Relaxed structures: Pna21 BiInO3(110) on Pm-3m BaSnO3(100)

1 cell of BiInO3(110) on 4 of BaSnO3(100), with [001] along [010]; the film is strained by +0.6% and −0.9% in the plane and +0.3% along its normal. The learned potential PET-MAD placed the film on the substrate, for up to three pairs of terminations. DFT then relaxed up to 6 Å on each side of the interface, with the rest of the substrate held and the rest of the film rigid, and the same atoms of each slab alone.

The interface (20 Ba, 20 Bi, 20 In, 120 O and 20 Sn atoms), relaxed in r2SCAN+rVV10:
200
Lattice="8.2465 0 0 0 8.2465 0 0 0 56" pbc="T T F"
O 2.059 2.06 7.492
O 6.182 2.06 7.492
O 2.059 6.183 7.492
O 6.182 6.183 7.492
Ba 0.001 4.122 7.616
Ba 4.125 4.122 7.616
Ba 0.001 8.245 7.616
Ba 4.125 8.245 7.616
Sn 2.061 2.059 9.53
Sn 6.184 2.059 9.53
Sn 2.061 6.183 9.53
Sn 6.184 6.183 9.53
O 0 2.06 9.552
O 4.123 2.06 9.552
O 2.062 4.122 9.552
O 6.185 4.122 9.552
O 0 6.183 9.552
O 4.123 6.183 9.552
O 2.062 8.245 9.552
O 6.185 8.245 9.552
O 2.061 2.062 11.601
O 6.184 2.062 11.601
Ba 4.121 4.12 11.63
Ba 8.244 4.12 11.63
O 2.061 6.185 11.601
O 6.184 6.185 11.601
Ba 4.121 8.244 11.63
Ba 8.244 8.244 11.63
O 2.062 0 13.664
O 6.185 0 13.664
O 0 2.062 13.664
Sn 2.062 2.062 13.664
O 4.123 2.062 13.664
Sn 6.185 2.062 13.664
O 2.062 4.123 13.664
O 6.185 4.123 13.664
O 0 6.185 13.664
Sn 2.062 6.185 13.664
O 4.123 6.185 13.664
Sn 6.185 6.185 13.664
Ba 0 0 15.726
Ba 4.123 0 15.726
O 2.062 2.062 15.726
O 6.185 2.062 15.726
Ba 0 4.123 15.726
Ba 4.123 4.123 15.726
O 2.062 6.185 15.726
O 6.185 6.185 15.726
O 2.062 0 17.788
O 6.185 0 17.788
O 0 2.062 17.788
Sn 2.062 2.062 17.788
O 4.123 2.062 17.788
Sn 6.185 2.062 17.788
O 2.062 4.123 17.788
O 6.185 4.123 17.788
O 0 6.185 17.788
Sn 2.062 6.185 17.788
O 4.123 6.185 17.788
Sn 6.185 6.185 17.788
Ba 0 0 19.849
Ba 4.123 0 19.849
O 2.062 2.062 19.849
O 6.185 2.062 19.849
Ba 0 4.123 19.849
Ba 4.123 4.123 19.849
O 2.062 6.185 19.849
O 6.185 6.185 19.849
O 2.053 0.001 21.891
O 6.19 0.001 21.883
Sn 2.057 2.057 21.918
O 4.122 2.061 21.924
Sn 6.186 2.056 21.918
O 8.245 2.063 21.904
O 2.057 4.116 21.925
O 6.186 4.117 21.936
Sn 2.063 6.182 21.895
O 4.122 6.166 21.871
Sn 6.181 6.184 21.897
O 8.245 6.176 21.921
Ba 4.12 0.009 23.944
O 2.116 6.24 23.939
O 6.126 6.263 23.943
Ba 8.244 0.023 23.982
O 2.042 2.008 23.998
O 6.196 1.991 23.999
Ba 0 4.098 23.968
Ba 4.117 4.078 23.986
O 4.115 1.85 25.898
O 8.242 2.001 25.903
O 2.086 4.153 25.89
O 6.156 4.154 25.857
Sn 2.03 6.156 25.946
O 8.242 6.229 25.914
Sn 6.207 6.153 25.951
Sn 1.987 2.108 26.088
Sn 6.253 2.123 26.083
O 4.121 6.115 26.196
O 2.237 8.156 26.189
O 6 8.156 26.224
Bi 4.139 0.44 27.731
O 2.521 1.987 28.02
O 5.69 2.023 28
Bi 4.051 4.427 28.416
O 1.952 4.636 29.314
O 6.112 4.662 29.281
O 4.025 6.454 29.302
O 8.177 2.02 30.017
In 1.941 2.524 29.979
In 6.192 2.51 29.995
In 2.056 6.569 30.137
In 6.088 6.568 30.123
O 4.053 3.08 30.281
O 5.677 0.389 30.509
O 8.166 6.833 30.526
O 2.092 0.379 30.648
Bi 0.129 0.52 31.682
Bi 0.156 4.614 31.919
O 6.244 3.089 32.116
O 2.092 5.736 32.087
O 5.487 6.03 32.081
O 1.482 2.869 32.156
Bi 4.331 0.037 32.319
Bi 4.283 4.085 32.34
O 6.214 0.162 33.439
O 4.035 1.975 33.442
O 1.388 0.122 33.717
O 8.145 5.674 33.848
In 2.018 2.202 34.13
In 6.137 2.19 34.131
In 2.017 6.327 34.131
In 6.137 6.316 34.132
O 4.024 6.97 34.416
O 5.504 4.27 34.547
O 8.144 2.45 34.797
O 2.118 4.238 34.844
Bi 0.176 0.271 35.949
Bi 0.172 4.379 35.934
O 5.5 1.648 36.139
O 2.119 1.361 36.163
O 1.396 6.622 36.227
O 6.242 6.919 36.203
Bi 4.292 3.871 36.425
Bi 4.285 7.982 36.42
O 6.245 4.031 37.511
O 4.022 5.822 37.561
O 1.388 3.994 37.821
O 8.145 1.3 37.952
In 6.137 1.942 38.236
In 2.017 1.952 38.234
In 2.018 6.074 38.234
In 6.137 6.062 38.235
O 4.024 2.595 38.52
O 5.504 8.142 38.65
O 8.144 6.322 38.901
O 2.118 8.11 38.948
Bi 0.172 0.004 40.037
Bi 0.176 4.143 40.053
O 5.5 5.52 40.243
O 1.396 2.248 40.331
O 6.242 2.545 40.307
O 2.119 5.233 40.267
Bi 4.285 3.608 40.524
Bi 4.292 7.743 40.529
O 6.245 7.903 41.615
O 4.022 1.448 41.664
O 1.388 7.866 41.925
O 8.145 5.172 42.055
In 2.018 1.699 42.338
In 6.137 1.688 42.339
In 2.017 5.824 42.338
In 6.137 5.814 42.34
O 4.024 6.467 42.624
O 5.504 3.768 42.754
O 8.147 2.006 42.899
O 2.067 3.745 43.075
Bi 0.09 3.887 44.002
Bi 0.126 8.057 44.14
O 2.021 0.921 44.406
O 5.712 1.139 44.354
O 1.269 6.124 44.404
O 6.286 6.395 44.367
Bi 4.289 3.436 44.737
Bi 4.439 7.6 44.738
O 6.228 3.638 45.712
O 3.986 5.336 45.905
O 8.168 0.633 46.257
In 1.911 5.599 46.346
In 6.196 5.642 46.399
In 2.167 1.366 46.493
In 6.127 1.514 46.542
O 4.089 2.013 46.464
O 1.332 3.51 46.473
O 5.598 7.636 46.711
O 2.048 7.474 47.25
O 8.103 5.765 47.279
Bi 0.18 7.901 48.16
O 6.931 2.259 48.29
O 1.435 1.522 48.474
Bi 0.385 3.351 48.465

The strained slab of Pna21 BiInO3(110) alone (20 Bi, 20 In and 60 O atoms), relaxed in r2SCAN+rVV10:
100
Lattice="8.2465 0 0 0 8.2465 0 0 0 33.6" pbc="T T F"
Bi 4.501 0.517 6.584
O 5.56 2.335 6.562
O 2.81 1.627 6.744
Bi 4.294 4.214 6.886
O 6.162 4.64 7.786
O 3.965 6.344 7.772
O 1.462 4.467 8.324
In 1.99 2.346 8.498
In 6.277 2.498 8.547
O 5.441 0.353 8.572
O 8.2 1.845 8.579
In 2.059 6.464 8.641
In 6.02 6.511 8.698
O 4.037 3.23 8.779
O 8.095 6.782 9.12
O 2.087 0.227 9.313
Bi 0.158 0.412 10.29
Bi 0.32 4.504 10.308
O 6.139 2.943 10.633
O 5.382 5.985 10.635
O 1.596 2.741 10.681
O 2.156 5.722 10.665
Bi 4.247 4.055 10.895
Bi 4.203 8.226 11.035
O 6.176 0.117 11.952
O 4.017 1.856 12.131
O 1.381 0.092 12.281
O 8.138 5.645 12.412
In 2.011 2.172 12.694
In 6.13 2.16 12.695
In 2.01 6.297 12.695
In 6.13 6.287 12.696
O 4.017 6.94 12.98
O 5.497 4.24 13.111
O 8.137 2.42 13.361
O 2.111 4.208 13.409
Bi 0.169 0.241 14.513
Bi 0.165 4.349 14.498
O 2.112 1.331 14.727
O 5.493 1.618 14.704
O 1.389 6.592 14.792
O 6.236 6.889 14.768
Bi 4.285 3.841 14.989
Bi 4.279 7.952 14.984
O 6.238 4.001 16.075
O 4.015 5.792 16.125
O 1.381 3.964 16.385
O 8.138 1.27 16.516
In 2.01 1.923 16.799
In 6.13 1.912 16.8
In 2.011 6.044 16.798
In 6.13 6.032 16.799
O 4.017 2.565 17.084
O 5.497 8.112 17.215
O 8.137 6.292 17.465
O 2.111 8.08 17.513
Bi 0.169 4.113 18.617
Bi 0.165 8.221 18.602
O 2.112 5.203 18.831
O 5.493 5.49 18.807
O 1.389 2.218 18.896
O 6.236 2.515 18.871
Bi 4.279 3.578 19.088
Bi 4.285 7.713 19.093
O 4.015 1.418 20.229
O 6.238 7.873 20.179
O 1.381 7.836 20.489
O 8.138 5.142 20.62
In 2.011 1.67 20.902
In 6.13 1.658 20.903
In 2.01 5.795 20.903
In 6.13 5.784 20.904
O 4.017 6.437 21.188
O 5.497 3.738 21.319
O 8.14 1.976 21.464
O 2.06 3.715 21.639
Bi 0.083 3.857 22.566
Bi 0.119 8.027 22.704
O 5.705 1.109 22.918
O 6.279 6.366 22.932
O 2.014 0.892 22.97
O 1.262 6.094 22.968
Bi 4.282 3.406 23.301
Bi 4.432 7.57 23.303
O 6.221 3.608 24.277
O 3.979 5.306 24.469
O 8.161 0.603 24.821
In 1.904 5.569 24.91
O 4.082 1.984 25.028
O 1.325 3.48 25.037
In 6.189 5.612 24.964
In 2.16 1.336 25.058
In 6.12 1.484 25.106
O 5.591 7.607 25.275
O 8.096 5.735 25.843
O 2.041 7.444 25.814
Bi 0.173 7.871 26.724
O 6.924 2.229 26.854
O 1.428 1.492 27.038
Bi 0.378 3.321 27.029

The interface (20 Ba, 20 Bi, 20 In, 120 O and 20 Sn atoms), relaxed in r2SCAN+rVV10:
200
Lattice="8.2465 0 0 0 8.2465 0 0 0 56" pbc="T T F"
O 2.059 2.06 7.491
O 6.182 2.06 7.491
O 2.059 6.183 7.491
O 6.182 6.183 7.491
Ba 0.001 4.122 7.615
Ba 4.125 4.122 7.615
Ba 0.001 8.245 7.615
Ba 4.125 8.245 7.615
Sn 2.061 2.059 9.53
Sn 6.184 2.059 9.53
Sn 2.061 6.183 9.53
Sn 6.184 6.183 9.53
O 0 2.06 9.551
O 4.123 2.06 9.551
O 2.062 4.122 9.551
O 6.185 4.122 9.551
O 0 6.183 9.551
O 4.123 6.183 9.551
O 2.062 8.245 9.551
O 6.185 8.245 9.551
O 2.061 2.062 11.601
O 6.184 2.062 11.601
Ba 4.121 4.12 11.63
Ba 8.244 4.12 11.63
O 2.061 6.185 11.601
O 6.184 6.185 11.601
Ba 4.121 8.244 11.63
Ba 8.244 8.244 11.63
O 2.062 0 13.664
O 6.185 0 13.664
O 0 2.062 13.664
Sn 2.062 2.062 13.664
O 4.123 2.062 13.664
Sn 6.185 2.062 13.664
O 2.062 4.123 13.664
O 6.185 4.123 13.664
O 0 6.185 13.664
Sn 2.062 6.185 13.664
O 4.123 6.185 13.664
Sn 6.185 6.185 13.664
Ba 0 0 15.725
Ba 4.123 0 15.725
O 2.062 2.062 15.725
O 6.185 2.062 15.725
Ba 0 4.123 15.725
Ba 4.123 4.123 15.725
O 2.062 6.185 15.725
O 6.185 6.185 15.725
O 2.062 0 17.787
O 6.185 0 17.787
O 0 2.062 17.787
Sn 2.062 2.062 17.787
O 4.123 2.062 17.787
Sn 6.185 2.062 17.787
O 2.062 4.123 17.787
O 6.185 4.123 17.787
O 0 6.185 17.787
Sn 2.062 6.185 17.787
O 4.123 6.185 17.787
Sn 6.185 6.185 17.787
Ba 0 0 19.849
Ba 4.123 0 19.849
O 2.062 2.062 19.849
O 6.185 2.062 19.849
Ba 0 4.123 19.849
Ba 4.123 4.123 19.849
O 2.062 6.185 19.849
O 6.185 6.185 19.849
O 0.002 2.06 21.912
Sn 2.06 2.064 21.915
O 4.114 2.066 21.894
Sn 6.181 2.06 21.889
O 2.063 4.122 21.909
O 6.181 4.123 21.917
O 0.01 6.187 21.86
Sn 2.058 6.18 21.92
Sn 6.196 6.184 21.897
O 2.073 8.245 21.932
O 6.162 8.244 21.873
O 4.123 6.178 21.954
O 6.173 2.013 23.924
O 6.326 6.228 23.941
Ba 0 0.02 23.955
Ba 4.103 0.013 23.965
O 2.049 2.079 24.002
Ba 0.022 4.101 24.012
Ba 4.117 4.102 23.968
O 1.979 6.16 24.005
O 4.187 6.207 25.789
O 4.143 2.022 25.895
Sn 6.143 2.06 25.942
O 6.209 4.131 25.942
Sn 6.177 6.181 25.946
O 1.779 8.236 25.936
O 8.15 2.041 26.041
O 1.992 4.128 26.029
Sn 2.107 2.092 26.083
Sn 2.192 6.134 26.059
O 6.259 8.236 26.14
O 8.188 6.238 26.345
Bi 0.511 8.083 27.853
O 1.764 1.716 28.013
O 2.165 6.704 27.988
Bi 0.168 4.076 28.485
O 6.248 4.111 29.374
O 8.238 6.061 29.42
O 2.068 4.145 29.592
O 4.303 1.522 29.97
In 2.307 2.046 30.013
In 2.228 6.177 30.049
In 6.261 2.126 30.202
O 0.075 2.525 30.243
In 6.332 6.107 30.214
O 1.714 8.241 30.501
O 4.262 6.378 30.641
O 6.409 8.214 30.716
Bi 4.449 0.104 31.759
Bi 4.4 4.235 31.985
O 1.626 5.662 32.103
O 5.667 2.414 32.248
O 2.353 2.641 32.156
O 6.399 5.273 32.158
Bi 0.438 3.696 32.294
Bi 0.428 7.875 32.318
O 0.09 1.604 33.442
O 2.287 8.02 33.487
O 5.693 7.973 33.764
O 4.204 5.279 33.895
In 2.196 1.794 34.179
In 6.323 1.806 34.177
In 2.196 5.921 34.179
In 6.322 5.931 34.178
O 0.083 6.574 34.463
O 1.562 3.874 34.594
O 4.202 2.054 34.844
O 6.423 3.842 34.892
Bi 4.477 3.983 35.981
Bi 4.481 8.121 35.996
O 6.424 0.966 36.211
O 1.558 1.252 36.187
O 5.701 6.226 36.275
O 2.301 6.524 36.251
Bi 0.35 3.475 36.473
Bi 0.344 7.586 36.468
O 2.303 3.636 37.559
O 0.08 5.427 37.608
O 5.693 3.598 37.868
O 4.204 0.904 37.999
In 2.196 1.546 38.283
In 6.322 1.557 38.282
In 2.196 5.667 38.282
In 6.323 5.678 38.281
O 0.083 2.2 38.567
O 1.562 7.747 38.698
O 4.202 5.926 38.948
O 6.423 7.714 38.996
Bi 4.481 3.747 40.1
Bi 4.477 7.856 40.085
O 6.424 4.838 40.315
O 1.558 5.124 40.291
O 5.701 1.852 40.379
O 2.301 2.149 40.355
Bi 0.344 3.212 40.571
Bi 0.35 7.347 40.577
O 0.08 1.052 41.712
O 2.303 7.508 41.662
O 5.693 7.47 41.972
O 4.204 4.777 42.103
In 2.196 1.292 42.386
In 6.323 1.304 42.385
In 2.196 5.419 42.387
In 6.322 5.429 42.386
O 0.083 6.072 42.671
O 1.562 3.372 42.802
O 4.201 1.55 43.063
O 6.396 3.335 43.123
Bi 4.448 3.491 44.164
O 1.551 0.789 44.342
Bi 4.528 7.616 44.26
O 2.315 6.068 44.384
O 6.376 0.542 44.496
O 5.73 5.726 44.518
Bi 0.359 3.02 44.738
Bi 0.341 7.132 44.699
O 2.338 3.181 45.831
O 0.119 4.965 45.838
O 5.547 3.079 46.197
O 4.06 0.316 46.399
In 2.073 1.002 46.408
In 2.204 5.3 46.385
In 6.52 1.099 46.58
In 6.39 5.202 46.57
O 0.184 1.796 46.68
O 1.466 7.256 46.749
O 4.106 5.498 47.142
O 6.356 7.246 47.151
Bi 4.643 3.248 48.216
Bi 4.588 7.488 48.205
O 5.559 1.304 48.446
O 6.252 4.422 48.515

The strained slab of Pna21 BiInO3(110) alone (20 Bi, 20 In and 60 O atoms), relaxed in r2SCAN+rVV10:
100
Lattice="8.2465 0 0 0 8.2465 0 0 0 33.6" pbc="T T F"
O 1.42 1.811 6.629
O 2.135 6.941 6.571
Bi 0.443 3.896 6.895
Bi 0.522 8.117 6.86
O 2.222 4.122 7.926
O 8.217 5.861 7.95
O 5.6 4.105 8.329
O 4.276 1.344 8.43
In 2.354 2.021 8.517
In 2.251 6.164 8.522
In 6.187 2.111 8.679
O 8.184 2.8 8.693
In 6.314 6.064 8.701
O 1.4 0.029 8.886
O 4.228 6.402 9.238
O 6.432 8.187 9.232
Bi 4.475 0.088 10.336
Bi 4.465 4.226 10.393
O 2.238 2.583 10.599
O 1.579 5.642 10.57
O 5.678 2.344 10.743
O 6.427 5.307 10.695
Bi 0.396 3.754 10.837
Bi 0.307 7.872 10.928
O 0.07 1.564 12.02
O 2.254 8.026 11.95
O 5.684 7.987 12.282
O 4.194 5.293 12.413
In 2.186 1.809 12.696
In 6.314 1.821 12.695
In 2.186 5.935 12.697
In 6.313 5.946 12.696
O 0.073 6.589 12.981
O 1.553 3.889 13.112
O 4.193 2.068 13.362
O 6.414 3.857 13.409
Bi 4.467 3.998 14.499
Bi 4.471 8.136 14.514
O 6.414 0.98 14.728
O 1.549 1.267 14.704
O 5.692 6.241 14.792
O 2.291 6.538 14.768
Bi 0.341 3.49 14.99
Bi 0.334 7.601 14.985
O 2.294 3.65 16.076
O 0.071 5.441 16.126
O 5.684 3.613 16.386
O 4.194 0.919 16.517
In 2.186 1.561 16.801
In 6.313 1.571 16.799
In 2.186 5.681 16.8
In 6.314 5.693 16.799
O 0.073 2.214 17.085
O 1.553 7.761 17.216
O 4.193 5.941 17.466
O 6.414 7.729 17.513
Bi 4.471 3.762 18.618
Bi 4.467 7.87 18.602
O 6.414 4.852 18.832
O 1.549 5.139 18.808
O 5.692 1.867 18.896
O 2.291 2.164 18.872
Bi 0.334 3.227 19.089
Bi 0.341 7.362 19.094
O 0.071 1.067 20.23
O 2.294 7.522 20.18
O 5.684 7.485 20.49
O 4.194 4.791 20.62
In 2.186 1.307 20.904
In 6.314 1.318 20.903
In 2.186 5.433 20.905
In 6.313 5.443 20.903
O 0.073 6.086 21.189
O 1.553 3.387 21.32
O 4.192 1.564 21.581
O 6.387 3.349 21.641
Bi 4.439 3.506 22.682
Bi 4.519 7.631 22.777
O 1.541 0.804 22.86
O 2.305 6.082 22.902
O 6.367 0.556 23.014
O 5.721 5.74 23.035
Bi 0.332 7.146 23.217
Bi 0.35 3.034 23.256
O 2.329 3.196 24.348
O 0.11 4.979 24.355
O 5.538 3.093 24.714
O 4.051 0.33 24.917
In 2.064 1.016 24.926
In 2.195 5.314 24.902
In 6.511 1.113 25.098
In 6.381 5.216 25.087
O 0.175 1.811 25.198
O 1.456 7.271 25.266
O 4.096 5.513 25.66
O 6.346 7.261 25.669
Bi 4.634 3.262 26.734
Bi 4.579 7.502 26.723
O 5.549 1.318 26.963
O 6.242 4.436 27.033

The interface (20 Ba, 20 Bi, 20 In, 120 O and 20 Sn atoms), relaxed in r2SCAN+rVV10:
200
Lattice="8.2465 0 0 0 8.2465 0 0 0 56" pbc="T T F"
O 2.059 2.06 7.269
O 6.182 2.06 7.269
O 2.059 6.183 7.269
O 6.182 6.183 7.269
Ba 0.001 4.122 7.393
Ba 4.125 4.122 7.393
Ba 0.001 8.245 7.393
Ba 4.125 8.245 7.393
O 0 2.06 9.329
Sn 2.061 2.059 9.308
O 4.123 2.06 9.329
Sn 6.184 2.059 9.308
O 2.062 4.122 9.329
O 6.185 4.122 9.329
O 0 6.183 9.329
Sn 2.061 6.183 9.308
O 4.123 6.183 9.329
Sn 6.184 6.183 9.308
O 2.062 8.245 9.329
O 6.185 8.245 9.329
O 2.061 2.062 11.378
O 6.184 2.062 11.378
Ba 4.121 4.12 11.407
Ba 8.244 4.12 11.407
O 2.061 6.185 11.378
O 6.184 6.185 11.378
Ba 4.121 8.244 11.407
Ba 8.244 8.244 11.407
O 2.062 0 13.442
O 6.185 0 13.442
O 0 2.062 13.442
Sn 2.062 2.062 13.442
O 4.123 2.062 13.442
Sn 6.185 2.062 13.442
O 2.062 4.123 13.442
O 6.185 4.123 13.442
O 0 6.185 13.442
Sn 2.062 6.185 13.442
O 4.123 6.185 13.442
Sn 6.185 6.185 13.442
Ba 0 0 15.503
Ba 4.123 0 15.503
O 2.062 2.062 15.503
O 6.185 2.062 15.503
Ba 0 4.123 15.503
Ba 4.123 4.123 15.503
O 2.062 6.185 15.503
O 6.185 6.185 15.503
O 2.062 0 17.565
O 6.185 0 17.565
O 0 2.062 17.565
Sn 2.062 2.062 17.565
O 4.123 2.062 17.565
Sn 6.185 2.062 17.565
O 2.062 4.123 17.565
O 6.185 4.123 17.565
O 0 6.185 17.565
Sn 2.062 6.185 17.565
O 4.123 6.185 17.565
Sn 6.185 6.185 17.565
Ba 0 0 19.627
Ba 4.123 0 19.627
O 2.062 2.062 19.627
O 6.185 2.062 19.627
Ba 0 4.123 19.627
Ba 4.123 4.123 19.627
O 2.062 6.185 19.627
O 6.185 6.185 19.627
O 2.072 0.001 21.71
O 6.165 0.001 21.653
O 0.008 2.058 21.652
Sn 2.061 2.068 21.696
O 4.122 2.068 21.717
Sn 6.19 2.063 21.67
O 2.054 4.125 21.683
O 6.191 4.124 21.689
O 0.002 6.187 21.7
Sn 2.063 6.181 21.698
O 4.116 6.179 21.67
Sn 6.179 6.186 21.669
O 6.279 2.029 23.71
O 6.151 6.225 23.709
Ba 0.006 8.233 23.711
O 2.013 2.097 23.778
Ba 0.035 4.145 23.798
Ba 4.108 4.141 23.757
O 2.077 6.161 23.784
Ba 4.084 8.23 23.782
O 1.827 0.005 25.67
O 4.185 2.038 25.675
Sn 6.188 2.066 25.705
O 6.163 4.116 25.742
Sn 6.166 6.185 25.719
Sn 2.147 2.116 25.845
O 2.105 4.124 25.774
O 4.158 6.176 25.782
O 8.176 6.244 25.759
O 6.241 0.007 25.902
Sn 2.085 6.144 25.886
O 8.201 1.952 25.975
Bi 0.436 0.125 27.519
O 2.077 1.549 27.779
O 1.799 6.636 27.813
Bi 4.215 3.991 28.347
O 6.307 3.999 29.184
O 4.35 5.899 29.238
O 2.219 4.062 29.421
O 0.076 1.369 29.677
In 2.28 6.171 29.796
In 2.175 1.965 29.86
In 6.381 1.978 30.002
In 6.317 6.024 29.971
O 4.294 2.458 30.056
O 0.107 6.34 30.414
O 5.984 8.136 30.43
O 2.283 8.16 30.57
Bi 0.337 8.244 31.613
Bi 0.47 4.216 31.705
O 2.312 5.358 31.922
O 5.696 5.539 31.947
O 1.639 2.334 31.984
O 6.446 2.628 32.013
Bi 4.546 7.795 32.143
Bi 4.494 3.627 32.189
O 4.239 1.504 33.281
O 6.424 7.931 33.313
O 1.595 7.897 33.564
O 0.105 5.204 33.695
In 2.225 1.731 33.977
In 6.344 1.719 33.978
In 6.344 5.846 33.979
In 2.224 5.856 33.978
O 4.231 6.499 34.263
O 5.711 3.799 34.394
O 0.104 1.979 34.644
O 2.325 3.767 34.691
Bi 0.378 3.908 35.781
Bi 0.383 8.046 35.796
O 2.325 0.89 36.01
O 5.707 1.177 35.986
O 1.603 6.151 36.074
O 6.449 6.448 36.05
Bi 4.499 3.4 36.272
Bi 4.492 7.511 36.267
O 6.451 3.56 37.358
O 4.228 5.351 37.408
O 1.595 3.523 37.668
O 0.105 0.829 37.798
In 2.224 1.481 38.081
In 6.344 1.471 38.083
In 2.225 5.603 38.081
In 6.344 5.591 38.082
O 4.231 2.124 38.367
O 5.711 7.671 38.497
O 0.104 5.851 38.748
O 2.325 7.639 38.795
Bi 0.383 3.672 39.9
Bi 0.378 7.78 39.884
O 2.325 4.762 40.114
O 5.707 5.049 40.09
O 1.603 1.777 40.178
O 6.449 2.074 40.154
Bi 4.492 3.137 40.371
Bi 4.499 7.272 40.376
O 4.228 0.977 41.511
O 6.451 7.433 41.462
O 1.595 7.395 41.772
O 0.105 4.701 41.902
In 2.225 1.228 42.185
In 6.344 1.217 42.186
In 6.344 5.343 42.187
In 2.224 5.354 42.185
O 4.231 5.996 42.471
O 5.711 3.297 42.601
O 0.114 1.478 42.855
O 2.366 3.272 42.864
Bi 0.415 3.416 44.034
Bi 0.384 7.553 43.961
O 2.348 0.337 44.164
O 5.771 0.653 44.197
O 1.566 5.652 44.234
O 6.468 5.87 44.226
Bi 4.487 2.953 44.454
Bi 4.612 6.935 44.477
O 6.445 3.072 45.463
O 4.197 4.892 45.564
O 1.839 3.034 45.768
O 0.217 0.414 46.063
In 2.322 0.964 46.187
In 6.383 1.023 46.234
In 2.177 5.139 46.231
In 6.306 4.938 46.506
O 6.336 7.085 46.744
O 4.242 1.576 46.767
O 0.169 5.278 46.96
O 2.189 7.165 46.989
Bi 0.049 7.232 47.769
O 6.673 1.433 48.247
O 5.4 4.234 48.223
Bi 4.919 2.344 48.731

The strained slab of Pna21 BiInO3(110) alone (20 Bi, 20 In and 60 O atoms), relaxed in r2SCAN+rVV10:
100
Lattice="8.2465 0 0 0 8.2465 0 0 0 34.56" pbc="T T F"
Bi 0.781 0.678 6.647
O 2.532 1.597 7.126
O 1.264 7.039 7.162
Bi 4.144 4.046 7.591
O 6.286 4.112 8.377
O 4.273 5.998 8.405
O 0.094 1.459 8.599
O 2.19 4.187 8.608
In 2.167 6.331 8.883
In 2.236 2.018 9.14
In 6.281 6.138 9.135
In 6.416 2.075 9.179
O 4.315 2.62 9.306
O 5.951 0 9.592
O 0.051 6.387 9.806
O 2.294 8.214 9.894
Bi 0.342 0.073 10.902
Bi 0.461 4.34 10.9
O 2.318 5.413 11.128
O 5.67 5.62 11.127
O 1.616 2.381 11.173
O 6.449 2.692 11.2
Bi 4.524 7.873 11.321
Bi 4.488 3.732 11.396
O 4.215 1.557 12.492
O 6.458 8.002 12.496
O 1.572 7.976 12.76
O 0.082 5.282 12.891
In 2.202 1.809 13.174
In 6.321 1.798 13.175
In 2.201 5.934 13.174
In 6.321 5.924 13.176
O 4.208 6.577 13.46
O 5.688 3.877 13.59
O 0.081 2.057 13.841
O 2.302 3.845 13.888
Bi 0.355 3.986 14.977
Bi 0.359 8.125 14.993
O 2.302 0.969 15.207
O 5.684 1.255 15.183
O 6.426 6.527 15.247
O 1.58 6.23 15.271
Bi 4.476 3.478 15.469
Bi 4.469 7.59 15.464
O 6.428 3.639 16.555
O 4.205 5.43 16.604
O 1.572 3.601 16.864
O 0.082 0.907 16.995
In 6.321 1.55 17.28
In 2.201 1.56 17.278
In 2.202 5.681 17.278
In 6.321 5.67 17.279
O 4.208 2.203 17.564
O 5.688 7.75 17.694
O 0.081 5.929 17.944
O 2.302 7.718 17.992
Bi 0.359 3.75 19.097
Bi 0.355 7.859 19.081
O 2.302 4.841 19.311
O 5.684 5.127 19.287
O 1.58 1.855 19.375
O 6.426 2.152 19.351
Bi 4.469 3.215 19.568
Bi 4.476 7.351 19.573
O 4.205 1.055 20.708
O 6.428 7.511 20.659
O 1.572 7.473 20.968
O 0.082 4.78 21.099
In 2.202 1.307 21.382
In 6.321 1.295 21.383
In 2.201 5.432 21.382
In 6.321 5.422 21.384
O 4.208 6.075 21.667
O 5.688 3.375 21.798
O 0.091 1.556 22.052
O 2.343 3.35 22.061
Bi 0.392 3.494 23.231
Bi 0.361 7.632 23.157
O 2.325 0.415 23.361
O 5.748 0.731 23.394
O 1.543 5.731 23.43
O 6.445 5.948 23.423
Bi 4.463 3.031 23.651
Bi 4.589 7.014 23.674
O 6.421 3.151 24.66
O 4.174 4.97 24.761
O 1.816 3.112 24.965
O 0.194 0.493 25.26
In 2.299 1.042 25.383
In 6.36 1.101 25.43
In 2.154 5.217 25.428
In 6.283 5.016 25.703
O 6.312 7.163 25.941
O 4.219 1.654 25.964
O 0.146 5.356 26.157
O 2.166 7.244 26.186
Bi 0.026 7.311 26.966
O 6.65 1.511 27.444
O 5.377 4.312 27.419
Bi 4.896 2.423 27.928
